Relaxed structures: amorphous Si21Ge15Te56Se8

A learned potential made each cell by melting and quenching, and DFT then relaxed it at 0 K.

A cell of the glass, with its volume free (15 Ge, 8 Se, 21 Si and 56 Te atoms), relaxed in r2SCAN+rVV10:
100
Lattice="15.0946 0 0 0 15.0946 0 0 0 15.0946" pbc="T T T"
Si 5.883 10.563 0.116
Te 4.738 12.808 0.076
Si 12.948 7.742 0.18
Te 11.881 10.067 0.205
Si 10.819 14.118 0.166
Ge 13.864 1.159 0.321
Te 7.365 6.987 0.26
Te 0.586 11.7 0.395
Se 8.701 13.309 0.41
Te 6.766 1.278 0.563
Te 4.137 8.794 0.651
Si 9.572 6.132 1.154
Te 4.97 4.85 1.638
Si 13.508 11.512 1.587
Te 0.921 5.52 1.827
Se 7.381 10.597 1.883
Si 7.774 14.66 2.093
Ge 6.922 3.25 2.247
Te 12.183 13.561 2.231
Te 2.512 1.731 2.278
Te 9.462 3.895 2.294
Te 14.365 7.717 2.295
Si 7.56 8.371 2.394
Te 13.143 2.465 2.543
Ge 4.404 12.108 2.677
Te 10.02 7.945 2.864
Ge 4.294 9.594 3.227
Se 9.369 0.44 3.47
Si 4.023 3.4 3.5
Te 2.03 13.108 3.489
Ge 0.364 2.242 3.667
Se 13.709 10.745 3.765
Te 6.104 13.743 3.845
Si 0.771 4.529 4.162
Te 6.036 7.956 4.347
Si 0.818 11.077 4.403
Te 2.096 8.894 4.494
Te 6.116 2.56 4.619
Ge 9.291 13.53 4.994
Te 2.955 4.723 5.357
Te 14.896 0.532 5.49
Te 13.877 5.327 5.479
Te 10.076 5.748 5.706
Te 9.675 9.775 5.731
Te 11.841 13.445 6.069
Ge 2.896 13.074 6.473
Te 0.354 11.928 6.765
Te 2.226 0.571 6.883
Si 10.835 7.857 6.887
Te 11.351 2.264 7.151
Te 8.236 14.881 7.238
Te 13.256 8.499 7.341
Te 6.406 11.271 7.391
Ge 10.567 11.618 7.367
Si 9.931 4.299 7.828
Te 14.929 4.462 7.867
Si 8.44 12.537 8.185
Te 7.634 3.37 8.28
Te 7.451 7.622 8.298
Te 1.871 9.767 8.253
Ge 10.671 0.033 8.742
Si 13.412 2.619 8.686
Ge 12.05 10.267 8.896
Te 13.998 0.185 9.04
Si 9.882 7.435 8.962
Te 4.283 5.062 9.186
Te 4.598 0.093 9.325
Si 6.773 5.469 9.371
Te 3.033 12.874 9.368
Se 10.657 5.401 9.694
Ge 5.131 11.247 9.665
Te 4.281 8.724 9.774
Te 13.811 11.683 10.199
Si 0.492 9.83 10.407
Te 8.942 12.447 10.601
Se 1.729 2.66 10.674
Te 10.703 8.975 10.74
Se 13.109 3.355 10.81
Te 14.576 7.554 10.917
Te 9.63 1.317 10.996
Si 3.412 1.218 11.308
Ge 13.571 1.067 11.491
Ge 6.567 12.051 11.554
Si 4.707 4.879 11.694
Te 7.078 5.785 11.862
Te 5.316 2.522 12.33
Te 1.97 10.54 12.316
Si 11.435 0.398 12.423
Si 0.582 1.681 12.424
Ge 4.008 8.56 12.565
Te 5.891 14.162 12.766
Te 2.155 14.847 12.927
Te 2.967 6.049 13.002
Te 7.189 10.041 13.11
Se 11.541 13.285 13.233
Ge 14.443 10.487 13.486
Te 14.998 7.706 13.734
Te 14.966 3.312 14.152
Te 11.398 5.936 14.486
Te 11.124 1.533 14.695

A cell of the glass, with its volume free (15 Ge, 8 Se, 21 Si and 56 Te atoms), relaxed in r2SCAN+rVV10:
100
Lattice="14.8708 0 0 0 14.8708 0 0 0 14.8708" pbc="T T T"
Te 13.654 5.564 0.063
Te 9.896 12.518 0.143
Te 8.83 6.77 0.169
Te 10.064 2.63 0.545
Ge 1.037 14.174 0.631
Te 14.488 1.691 0.878
Te 2.544 4.609 0.937
Si 7.616 2.564 1.178
Ge 6.472 5.728 1.161
Te 12.286 8.822 1.239
Te 8.389 10.406 1.165
Te 13.841 12.555 1.333
Te 6.921 0.195 1.767
Si 2.674 10.823 2.452
Si 10.358 9.741 2.589
Te 4.336 12.73 2.633
Ge 2.293 14.277 2.853
Ge 0.322 11.138 2.991
Ge 1.704 6.14 3.08
Si 0.518 2.196 3.245
Te 3.036 1.839 3.287
Se 7.112 3.371 3.307
Te 14.057 8.767 3.315
Te 10.638 5.711 3.499
Te 9.927 0.843 3.694
Te 7.153 7.424 3.909
Te 3.589 9.008 3.862
Te 11.177 11.75 3.859
Si 9.632 8.003 4.036
Te 14.702 4.399 4.102
Si 8.274 5.141 4.192
Se 14.196 0.524 4.361
Te 3.984 5.177 4.359
Si 1.15 14.126 4.966
Te 7.378 11.516 5.261
Te 11.555 2.436 5.515
Te 0.291 11.823 5.602
Si 9.778 11.067 5.84
Te 8.157 0.32 5.852
Te 10.242 8.638 6.397
Ge 2.877 9.902 6.35
Te 8.083 4.614 6.648
Ge 3.147 6.134 6.564
Te 4.641 0.88 6.735
Se 4.247 12.2 6.674
Si 9.353 2.383 6.816
Te 0.93 7.477 6.88
Te 1.844 0.492 7.123
Te 5.026 7.956 7.252
Te 10.56 12.881 7.452
Ge 6.381 11.452 7.799
Te 13.531 2.674 7.877
Ge 5.183 3.345 8.177
Ge 2.266 12.688 8.193
Te 2.677 4.326 8.34
Te 12.733 9.494 8.589
Se 11.23 5.528 8.789
Se 13.89 13.459 8.817
Te 7.383 13.993 8.768
Si 12.217 11.894 9.047
Si 5.205 0.235 9.161
Te 9.742 1.848 9.231
Si 11.757 3.413 9.414
Ge 1.802 7.782 9.413
Te 8.165 7.616 9.641
Si 4.269 7.796 9.671
Se 3.857 13.467 10.206
Te 1.563 10.261 10.288
Se 5.013 2.101 10.38
Si 9.91 6.092 10.588
Si 14.119 9.313 10.681
Te 5.563 5.896 10.818
Te 14.652 6.852 10.785
Te 0.898 1.443 10.854
Te 5.052 9.723 11.032
Ge 14.148 14.24 11.062
Te 9.059 11.168 11.182
Si 11.473 11.944 11.285
Te 12.718 3.27 11.782
Te 8.627 4.247 11.802
Si 2.491 14.572 11.803
Se 11.34 7.172 12.067
Te 11.725 14.331 12.129
Te 3.131 5.153 12.161
Ge 6.902 7.964 12.168
Te 7.898 0.258 12.469
Te 0.844 12.773 12.588
Te 13.011 10.455 12.67
Si 8.306 12.697 13.041
Si 11.892 5.227 13.181
Te 3.698 0.918 13.668
Te 5.984 12.014 13.788
Ge 0.599 3.717 14.05
Si 9.786 4.695 14.012
Si 3.026 6.589 14.249
Ge 6.004 14.602 14.203
Te 6.129 3.561 14.331
Te 1.112 8.293 14.424
Te 5.139 7.783 14.831
Te 2.744 10.515 14.821

A cell of the glass, with its volume free (15 Ge, 8 Se, 21 Si and 56 Te atoms), relaxed in r2SCAN+rVV10:
100
Lattice="14.9695 0 0 0 14.9695 0 0 0 14.9695" pbc="T T T"
Te 4.67 10.2 0.116
Si 4.873 1.176 0.266
Te 1.521 12.67 0.376
Si 12.251 3.78 0.485
Te 11.779 7.868 0.567
Te 12.857 11.371 0.64
Te 7.314 1.49 0.972
Te 14.725 3.566 0.962
Si 5.756 8.087 0.958
Te 0.975 8.539 1.011
Te 9.109 12.799 1.233
Ge 8.675 5.449 1.251
Te 8.233 8.221 1.512
Si 0.247 10.91 1.62
Te 2.986 1.194 1.927
Te 3.046 3.887 2.475
Si 7.547 14.419 2.496
Te 12.169 14.785 2.521
Se 4.493 7.178 2.607
Te 11.37 3.899 2.825
Te 5.377 13.186 2.779
Te 7.262 4.389 3.338
Te 13.68 7.237 3.348
Si 13.822 3.402 3.358
Te 11.37 9.985 3.528
Si 9.562 11.713 3.456
Se 14.896 11.017 3.892
Si 6.087 6.417 4.081
Te 14.055 0.997 4.226
Ge 7.925 8.111 4.179
Te 3.691 10.122 4.26
Ge 10.64 13.667 4.366
Te 1.109 6.813 4.715
Si 7.892 10.535 4.672
Te 8.482 0.143 4.779
Si 3.678 3.591 4.947
Ge 5.722 11.637 4.883
Te 2.381 14.053 4.9
Si 14.861 4.663 5.119
Si 1.832 11.661 5.067
Te 9.831 6.515 5.223
Te 5.312 1.857 5.379
Si 12.319 7.073 5.51
Te 4.454 5.852 5.964
Si 11.424 10.601 5.977
Te 1.52 3.125 6.338
Te 12.24 12.968 6.304
Se 13.024 5.102 6.538
Te 9.014 10.275 6.944
Te 12.942 8.966 7.127
Te 5.496 12.183 7.411
Te 1.383 11.269 7.508
Ge 2.849 13.574 7.526
Te 7.5 4.383 7.582
Te 10.768 1.353 7.668
Ge 8.164 12.677 8.21
Te 6.934 0.441 8.518
Te 14.757 0.37 8.818
Te 4.432 1.665 8.771
Te 4.663 8.458 8.774
Ge 8.681 2.406 8.879
Te 8.476 6.665 8.861
Te 0.601 6.846 8.887
Se 11.064 12.066 9.581
Ge 12.371 0.998 9.699
Si 6.35 7.117 10.167
Ge 2.649 7.779 10.268
Te 7.463 11.18 10.368
Te 13.574 7.445 10.644
Te 5.617 4.802 10.686
Te 1.865 3.687 10.803
Te 2.818 13.197 10.765
Si 4.104 0.419 10.946
Te 12.973 3.18 10.936
Ge 11.807 13.871 10.978
Ge 0.614 14.468 11.149
Ge 3.368 5.702 11.42
Si 9.722 11.526 11.402
Te 8.767 2.353 11.457
Te 6.277 14.697 11.935
Te 1.871 9.625 11.965
Te 13.934 12.627 12.006
Si 2.93 1.919 12.317
Si 10.86 3.444 12.258
Te 6.431 8.465 12.301
Se 10.444 5.659 12.517
Te 10.295 9.574 12.833
Te 9.967 13.689 12.761
Te 14.446 5.957 12.854
Te 0.778 1.008 13.294
Ge 12.936 9.427 13.628
Se 4.453 2.896 13.716
Ge 12.162 5.789 14.144
Te 3.274 6.237 14.079
Si 5.861 6.733 14.055
Te 4.746 13.9 14.128
Si 2.729 8.798 14.174
Se 11.029 2.258 14.251
Se 7.104 4.914 14.32
Ge 14.061 13.68 14.664

A cell of the glass, with its volume free (15 Ge, 8 Se, 21 Si and 56 Te atoms), relaxed in r2SCAN+rVV10:
100
Lattice="15.0624 0 0 0 15.0624 0 0 0 15.0624" pbc="T T T"
Te 11.665 1.899 0.06
Se 2.964 12.493 0.224
Si 8.039 12.238 0.324
Te 4.894 3.564 0.493
Ge 11.41 10.278 0.568
Si 11.285 14.611 0.946
Te 14.061 4.379 1.025
Te 1.249 5.995 1.163
Ge 6.063 8.963 1.189
Te 13.401 13.253 1.225
Ge 9.332 2.094 1.287
Si 3.02 10.42 1.272
Te 0.053 0.335 1.534
Ge 6.548 5.371 1.459
Se 6.483 13.424 1.491
Te 11.324 7.797 1.717
Te 9.044 10.561 1.827
Te 0.649 10.045 1.996
Te 8.667 4.234 2.609
Te 9.754 0.029 2.887
Te 5.576 7.092 3.086
Te 2.116 2.656 3.395
Te 4.357 10.489 3.435
Se 5.948 1.456 3.463
Te 12.533 10.628 3.824
Si 0.967 0.434 3.884
Ge 1.753 10.739 4.349
Se 2.825 14.167 4.265
Si 3.869 1.141 4.372
Te 13.999 6.807 4.359
Te 10.057 7.078 4.693
Ge 14.171 12.067 5.382
Ge 10.892 9.453 5.456
Te 14.154 0.718 5.557
Si 6.299 2.225 5.598
Ge 1.147 5.69 5.55
Te 9.294 11.506 5.741
Te 6.653 4.735 5.796
Te 1.293 8.493 6.081
Te 8.415 1.244 6.541
Se 4.346 1.57 6.574
Si 12.933 6.475 6.598
Te 6.802 8.582 6.599
Te 10.703 5.286 6.759
Ge 14.397 10.322 7.231
Te 3.327 10.027 7.358
Si 7.755 10.714 7.53
Te 6.036 12.643 7.541
Te 12.554 12.673 7.553
Te 12.219 8.792 7.67
Se 1.553 13.368 7.747
Te 12.132 2.292 7.85
Te 14.794 5.416 7.827
Ge 14.468 14.42 7.809
Si 7.377 14.698 8.177
Si 6.189 4.841 8.283
Te 3.676 4.982 8.546
Ge 6.739 7.194 8.825
Te 0.617 2.592 9.546
Te 9.5 14.172 9.481
Si 10.753 1.395 9.625
Si 14.993 10.413 9.614
Si 6.226 0.909 9.807
Si 6.983 3.149 9.812
Si 3.346 9.408 9.785
Te 3.741 0.61 9.885
Te 9.083 7.696 9.88
Te 8.638 10.423 9.887
Ge 1.381 12.342 9.918
Ge 14.372 0.429 10.055
Te 1.127 8.343 10.376
Te 12.32 6.468 10.58
Te 9.364 3.28 10.69
Te 5.292 8.132 10.778
Te 3.66 11.635 10.907
Si 3.713 4.404 11.012
Si 2.512 2.419 11.21
Te 13.002 10.773 11.166
Te 12.231 0.541 11.507
Te 0.592 13.988 11.754
Te 7.074 14.585 11.819
Te 13.857 4.57 11.919
Te 6.011 4.032 11.956
Si 12.559 8.483 12.142
Te 2.718 6.123 12.523
Ge 9.234 0.947 12.996
Te 10.267 9.191 13.199
Te 4.751 14.994 13.361
Te 1.677 2.204 13.615
Te 6.566 11.215 13.573
Se 10.789 5.275 13.929
Te 14.114 7.945 14.012
Si 13.101 5.599 14.087
Te 9.996 13.349 14.132
Ge 2.668 4.522 14.548
Te 7.397 6.989 14.538
Se 7.69 1.729 14.71
Si 9.956 7.2 14.814
Te 3.727 8.609 14.768
Si 5.126 12.943 14.756

A cell of the glass, with its volume free (15 Ge, 8 Se, 21 Si and 56 Te atoms), relaxed in r2SCAN+rVV10:
100
Lattice="14.9823 0 0 0 14.9823 0 0 0 14.9823" pbc="T T T"
Si 6.342 8.179 0.004
Te 14.468 9.879 0.241
Te 8.184 13.059 0.636
Te 12.024 8.558 0.702
Ge 13.297 12.201 0.703
Se 0.84 6.727 0.831
Te 8.401 9.24 0.975
Ge 5.338 4.039 1.23
Se 1.062 3.33 1.497
Si 12.241 6.148 1.523
Te 6.7 1.554 1.637
Te 0.255 13.884 1.628
Te 4.703 7.39 1.718
Te 11.297 0.883 1.802
Ge 4.69 14.711 1.901
Te 9.921 5.357 2.143
Si 0.856 5.323 2.644
Te 11.655 11.768 2.73
Si 8.688 7.501 2.761
Te 2.544 10.218 3.232
Ge 14.82 11.032 3.252
Si 6.522 6.832 3.436
Te 3.325 1.281 3.612
Si 11.904 14.157 3.556
Te 13.466 5.389 3.695
Te 6.404 4.396 3.779
Si 14.194 14.434 3.907
Te 5.687 13.171 3.965
Ge 12.43 2.806 4.251
Te 13.927 8.811 4.43
Te 2.413 5.957 4.496
Te 10.014 8.646 4.594
Te 14.816 1.716 4.757
Ge 1.442 8.475 4.874
Ge 2.771 12.42 4.862
Si 4.98 0.276 5.21
Te 5.854 8.335 5.379
Se 7.038 1.22 5.599
Te 14.86 12.637 5.571
Te 10.604 14.525 5.631
Si 8.058 9.34 6.051
Te 9.078 4.861 6.155
Ge 10.614 11.86 6.17
Te 7.886 11.731 6.554
Te 12.31 3.14 7.099
Si 1.91 9.236 7.147
Te 3.602 11.054 7.081
Te 3.61 0.065 7.369
Si 6.931 2.223 7.649
Te 12.348 7.377 7.551
Te 6.794 4.745 7.823
Si 10.986 5.234 7.783
Te 13.664 14.675 8.317
Te 14.709 3.713 8.351
Te 2.334 7.076 8.413
Te 8.688 8.212 8.417
Te 14.807 10.069 8.439
Te 9.154 1.577 8.701
Si 5.023 1.515 8.849
Te 11.315 12.08 8.822
Ge 1 13.35 9.193
Te 3.967 3.799 9.399
Te 6.119 8.605 9.399
Si 10.036 10.138 9.733
Te 8.072 14.228 9.666
Si 14.383 1.577 9.751
Si 12.098 7.026 10.03
Se 10.719 5.166 10.065
Ge 0.781 8.298 10.138
Te 1.716 0.802 10.499
Te 3.853 12.449 10.54
Ge 6.145 0.634 10.787
Se 11.411 8.899 11.133
Te 14.144 6.723 11.491
Te 8.515 11.13 11.462
Te 14.933 12.304 11.602
Te 12.853 2.11 11.708
Te 7.141 2.86 11.742
Si 7.195 9.012 11.671
Si 4.874 3.912 11.806
Te 2.428 8.892 12.063
Si 2.283 11.408 12.148
Se 4.816 6.147 12.283
Se 8.445 7.183 12.292
Te 1.317 4.346 12.517
Te 5.365 14.036 12.784
Ge 1.086 14.555 12.764
Te 9.479 1.112 13.289
Te 5.52 9.919 13.365
Te 3.418 2.748 13.495
Si 6.722 6.375 13.586
Te 11.89 12.697 13.575
Te 14.189 0.998 13.908
Ge 7.259 0.253 14.405
Ge 3.095 14.475 14.502
Te 12.741 4.594 14.558
Te 2.695 11.802 14.631
Se 7.372 4.593 14.748
Si 0.287 4.718 14.804
Ge 10.347 14.279 14.912

A cell of the glass, with its volume free (15 Ge, 8 Se, 21 Si and 56 Te atoms), relaxed in r2SCAN+rVV10:
100
Lattice="14.9019 0 0 0 14.9019 0 0 0 14.9019" pbc="T T T"
Te 5.907 0.925 0.372
Ge 3.6 7.982 0.386
Si 13.635 1.453 0.461
Te 6.321 7.412 0.579
Te 12.964 3.878 0.701
Te 9.357 10.485 0.951
Se 11.778 0.397 1.338
Te 3.363 4.488 1.423
Se 3.121 12.942 1.403
Te 11.363 7.186 1.571
Si 0.911 13.613 1.564
Te 0.794 1.206 1.883
Te 8.884 3.263 2.049
Ge 6.098 5.016 2.046
Si 11.331 2.52 2.092
Si 7.702 8.937 2.104
Te 14.7 9.98 2.071
Se 3.471 8.439 2.781
Te 8.683 13.936 2.896
Te 0.289 6.204 3.126
Te 9.129 7.156 3.248
Si 0.129 12.186 3.293
Te 6.259 10.552 3.38
Te 4.217 2.737 3.539
Si 1.31 8.492 3.459
Ge 11.639 10.544 3.631
Ge 12.747 6.86 3.755
Si 8.073 12.049 4.418
Te 12.905 12.995 4.371
Ge 7.529 1.038 4.453
Te 12.038 2.401 4.503
Te 6.063 6.17 4.505
Te 5.227 14.236 4.749
Te 2.026 11.959 4.959
Ge 11.98 4.93 5.167
Se 9.715 10.728 5.267
Si 4.587 4.394 5.417
Te 1.664 1.505 5.51
Te 12.577 8.782 5.46
Si 1.812 9.51 5.559
Se 4.011 9.299 6.204
Si 7.098 13.221 6.216
Te 2.55 5.499 6.44
Ge 3.961 0.833 6.545
Te 9.785 5.298 6.572
Te 8.591 0.177 6.838
Te 7.791 8.676 6.838
Te 5.675 2.785 7.066
Te 13.689 5.036 7.147
Te 13.816 13.25 7.41
Si 3.809 7.421 7.497
Te 0.349 9.067 7.642
Ge 0.734 0.341 7.705
Se 6.062 12.169 7.966
Si 11.528 5.423 8.359
Te 6.141 7.012 8.391
Si 7.748 10.663 8.43
Te 10.086 11.633 8.36
Ge 1.47 11.727 8.442
Te 3.079 14.385 8.641
Si 2.307 8.249 9.098
Te 14.609 2.041 9.442
Se 10.626 1.666 9.731
Te 11.368 7.618 9.715
Si 10.898 3.936 10.029
Te 3.294 10.328 10.141
Te 3.559 3.678 10.308
Te 14.552 12.872 10.274
Se 1.059 6.865 10.432
Te 6.643 0.82 10.61
Te 8.511 4.535 10.574
Te 13.322 10.366 10.579
Te 7.162 9.681 10.666
Te 9.949 12.971 10.79
Si 8.768 2.071 11.077
Te 1.634 1.987 11.35
Si 2.652 5.628 11.613
Te 12.554 4.32 11.902
Te 4.687 7.043 11.886
Si 11.801 6.709 12.08
Ge 8.591 11.258 12.129
Te 3.756 13.926 12.369
Ge 2.868 8.907 12.56
Ge 6.243 14.51 12.91
Te 14.034 0.367 13.101
Ge 12.378 10.069 13.071
Te 1.013 11.416 13.248
Te 9.532 7.056 13.259
Te 9.694 1.528 13.361
Ge 9.943 9.611 13.411
Te 13.624 7.785 13.505
Te 6.45 4.275 13.552
Te 1.53 5.069 13.761
Te 4.786 10.282 13.992
Ge 4.079 2.948 14.104
Si 3.217 12.241 14.138
Te 7.716 12.711 14.152
Si 14.614 13.189 14.442
Si 7.826 2.537 14.718
Te 12.399 12.026 14.81
